Relaxed point defects in TaCu3S2Se2 (Cmm2)

Each is one defect in a periodic cell, named by the atoms that it adds and removes. Nearby atoms may have rearranged, and its site needn't be the most stable one. Unless it was free, the lattice is the bulk crystal's, which may come from another functional.

Hf in place of one Ta atom (Cu36HfS24Se24Ta11, charge -1), relaxed in r2SCAN:
96
Lattice="0 7.7707 11.1478 0 -7.7707 11.1478 12.022 3.8853 5.5739" pbc="T T T"
Cu 0.008 0.001 2.765
Se 0.002 -2.007 4.174
Se 3.999 1.883 4.163
Se 0.001 2.007 4.174
Cu 1.999 -1.95 5.625
Ta 0.001 0 5.557
Cu 2 1.943 5.624
Cu 6.003 1.937 5.613
S 1.876 -0.003 6.91
S 6.131 -0.004 6.904
S 2.141 3.884 6.911
S 5.885 3.881 6.898
S 10.095 3.883 6.955
Cu 0 0.002 8.324
Cu 8.005 -0.001 8.319
Cu 4.019 3.891 8.32
Se 0.002 -2.005 9.743
Se 4.008 -1.876 9.739
Se 4.011 1.88 9.736
Se 8.02 2.005 9.74
Se 0 5.715 9.705
Se 8.024 5.769 9.737
Se 4.015 5.889 9.741
Ta 4.01 -3.883 11.13
Ta 0 0 11.13
Ta 8.013 0.001 11.129
Ta 4.011 3.885 11.128
Cu 2.024 -5.819 11.208
Cu 2.005 -1.946 11.199
Cu 6.014 -1.946 11.193
Cu 2.008 1.939 11.196
Cu 6.015 1.939 11.191
Cu 10.024 1.935 11.196
Cu 2.02 5.818 11.2
Cu 6.019 5.822 11.186
Cu 10.023 5.829 11.198
S 2.146 -3.88 12.485
S 5.889 -3.888 12.48
S 1.874 -0.002 12.481
S 6.138 -0.002 12.477
S 9.881 -0.006 12.482
S 2.146 3.878 12.481
S 5.89 3.882 12.478
S 10.147 3.882 12.483
S 1.933 7.769 12.525
S 6.136 7.766 12.473
S 9.881 7.771 12.483
Cu 4.016 -3.878 13.894
Cu -0.001 0.004 13.893
Cu 8.007 0 13.895
Cu 4.016 3.885 13.893
Cu 8.003 7.777 13.893
Se 0 -2.007 15.31
Se 8.007 -2 15.316
Se 4.003 -1.878 15.316
Se 12.021 -1.817 15.286
Se 4.01 1.88 15.312
Se -0.001 2.01 15.314
Se 8.013 2.009 15.313
Se 8.012 5.765 15.309
Se 4.002 5.89 15.313
Se 12.021 5.892 15.32
Se 8.006 9.775 15.316
Ta 4.008 -3.886 16.703
Ta -0.001 0 16.702
Ta 8.011 0.002 16.704
Ta 4.008 3.886 16.702
Ta 8.01 7.771 16.702
Cu 2 -1.947 16.769
Cu 6.007 -1.943 16.765
Cu 9.995 -1.938 16.782
Cu 2.006 1.937 16.767
Cu 6.007 1.939 16.768
Cu 10.018 1.939 16.769
Cu 6.006 5.824 16.763
Cu 10.012 5.824 16.771
Cu 10.001 9.704 16.776
S 1.871 -0.003 18.047
S 6.133 -0.002 18.056
S 9.876 0.004 18.058
S 2.14 3.878 18.056
S 5.883 3.883 18.051
S 10.148 3.881 18.054
S 9.875 7.763 18.055
Cu 8.007 0.007 19.468
Cu 4.014 3.885 19.469
Se 4.013 1.885 20.889
Se 8.015 2.008 20.889
Se 8.013 5.766 20.886
Hf 0.001 0.003 22.278
Ta 8.013 0 22.277
Cu 6.011 1.941 22.339
Cu 10.019 1.94 22.34
Cu 10.014 5.822 22.343
S 10.15 3.882 23.621
Cu 12.021 3.898 25.03

Hf in place of one Ta atom (Cu36HfS24Se24Ta11, atomic moments summing to 0.8 μB), relaxed in r2SCAN:
96
Lattice="0 7.7707 11.1478 0 -7.7707 11.1478 12.022 3.8853 5.5739" pbc="T T T"
Se 4.004 1.884 4.162
Cu 2.001 -1.946 5.625
Cu 2.003 1.94 5.624
Cu 6.003 1.937 5.618
S 1.874 -0.003 6.913
S 6.132 -0.007 6.906
S 2.138 3.881 6.909
S 5.879 3.882 6.905
S 10.095 3.881 6.953
Cu 8.001 -0.002 8.324
Cu 4.011 3.884 8.323
Cu 12.014 3.883 8.355
Se -0.001 -2.004 9.743
Se 4.009 -1.869 9.736
Se 4.012 1.871 9.733
Se -0.001 2.006 9.744
Se 8.017 2.004 9.738
Se 0.005 5.718 9.703
Se 8.015 5.767 9.736
Se 4.009 5.882 9.741
Se 12.019 1.876 9.753
Se 12.02 5.889 9.751
Ta 4.013 -3.873 11.13
Ta -0.001 0.001 11.131
Ta 8.015 0.001 11.13
Ta 4.014 3.874 11.127
Ta 12.02 3.883 11.14
Cu 2.024 -5.813 11.218
Cu 2.005 -1.942 11.195
Cu 6.015 -1.942 11.194
Cu 2.01 1.935 11.191
Cu 6.016 1.936 11.192
Cu 10.016 1.94 11.2
Cu 2.025 5.814 11.216
Cu 6.014 5.821 11.19
Cu 10.013 5.825 11.2
S 2.15 -3.872 12.49
S 5.887 -3.883 12.483
S 1.873 -0.002 12.481
S 6.143 -0.003 12.482
S 9.884 -0.002 12.482
S 2.15 3.869 12.483
S 5.888 3.879 12.479
S 10.145 3.882 12.487
S 1.918 7.768 12.526
S 6.138 7.765 12.478
S 9.879 7.768 12.482
Cu 4.019 -3.875 13.9
Cu 8.012 0.004 13.899
Cu 4.019 3.882 13.897
Cu 12.02 3.888 13.904
Cu 8.004 7.77 13.897
Se 0 -2.007 15.301
Se 8.01 -1.994 15.324
Se 4.004 -1.875 15.319
Se 12.014 -1.817 15.291
Se 4.005 1.879 15.314
Se 8.01 2.016 15.309
Se 8.01 5.758 15.307
Se 4.003 5.89 15.31
Se 8.009 9.768 15.315
Ta 4.008 -3.885 16.704
Ta 8.005 0.015 16.706
Ta 4.005 3.887 16.702
Ta 8.007 7.761 16.701
Cu 1.996 -1.948 16.771
Cu 6.005 -1.94 16.773
Cu 9.984 -1.924 16.816
Cu 2 1.941 16.767
Cu 6.003 1.945 16.769
Cu 10.012 1.945 16.767
Cu 6.003 5.823 16.763
Cu 10.011 5.821 16.768
Cu 10.001 9.701 16.782
S 1.86 -0.001 18.047
S 6.13 0.003 18.058
S 9.868 0.021 18.068
S 2.135 3.882 18.054
S 5.877 3.886 18.054
S 10.147 3.883 18.055
S 9.871 7.758 18.057
Cu 7.995 0.009 19.476
Cu 4.007 3.894 19.471
Cu 12.02 3.891 19.464
Se 4.01 1.892 20.889
Se 8.012 2.009 20.891
Se 8.015 5.765 20.888
Se 12.02 5.897 20.879
Ta 8.01 0 22.278
Cu 6.008 1.942 22.345
Cu 10.022 1.936 22.339
Ta 12.021 3.886 22.261
Cu 10.019 5.825 22.344
S 10.158 3.88 23.619
Cu 12.019 3.903 25.037
Hf 12.018 3.889 27.85
